Relaxed point defects in W7Mo (Im-3m)

Each is one defect in a periodic cell, named by the atoms that it adds and removes. Nearby atoms may have rearranged, and its site needn't be the most stable one. Unless it was free, the lattice is the bulk crystal's, which may come from another functional.

One interstitial Be atom (BeMo8W56), relaxed in r2SCAN with the lattice free:
65
Lattice="6.3381 6.3381 -6.3921 6.3381 6.3381 6.3921 6.3381 -6.3381 6.3921" pbc="T T T"
Mo 6.34 6.337 -6.336
W 6.34 6.337 -3.265
W 4.719 4.716 -1.665
W 7.961 4.716 -1.665
W 7.961 7.958 -1.665
W 1.619 1.617 -1.544
W 11.06 1.617 -1.544
W 11.06 11.058 -1.544
Mo 6.34 6.337 -0.446
W 3.185 -0.001 0.012
W 9.494 -0.001 0.012
W 3.18 3.177 -0.001
W 6.34 3.18 -0.019
W 9.5 3.177 -0.001
W 12.678 3.183 0.012
W 9.497 6.337 -0.019
W 9.5 9.498 -0.001
W 12.678 9.492 0.012
Be 6.34 6.337 1.536
W 1.599 1.596 1.592
W 4.767 1.592 1.595
W 7.912 1.592 1.595
W 11.081 1.596 1.592
W 4.745 4.742 1.605
W 7.935 4.742 1.605
W 11.085 4.765 1.595
W 7.935 7.933 1.605
W 11.085 7.91 1.595
W 11.081 11.079 1.592
W 6.34 -3.175 3.215
W 3.187 -0.001 3.174
W 6.34 -0.001 3.192
W 9.493 -0.001 3.174
Mo 3.178 3.176 3.191
W 6.34 3.174 3.215
Mo 9.501 3.176 3.191
W 12.678 3.185 3.174
W 9.503 6.337 3.215
W 12.678 6.337 3.192
W 15.853 6.337 3.215
Mo 9.501 9.499 3.191
W 12.678 9.49 3.174
W 6.34 6.337 3.569
W 11.057 1.62 4.727
W 4.758 -1.581 4.792
W 7.921 -1.581 4.792
W 4.758 1.58 4.792
W 7.921 1.58 4.792
W 7.958 4.72 4.848
W 11.098 4.756 4.792
W 14.258 4.756 4.792
W 11.098 7.919 4.792
W 14.258 7.919 4.792
Mo 6.34 -0.001 6.39
W 9.521 -0.001 6.373
W 9.518 3.16 6.391
W 12.678 3.157 6.373
Mo 12.678 6.337 6.39
W 7.933 -1.573 7.987
W 7.933 1.572 7.987
W 11.083 1.595 7.997
W 7.937 4.741 7.984
W 11.106 4.745 7.987
W 14.251 4.745 7.987
Mo 9.517 3.161 9.583
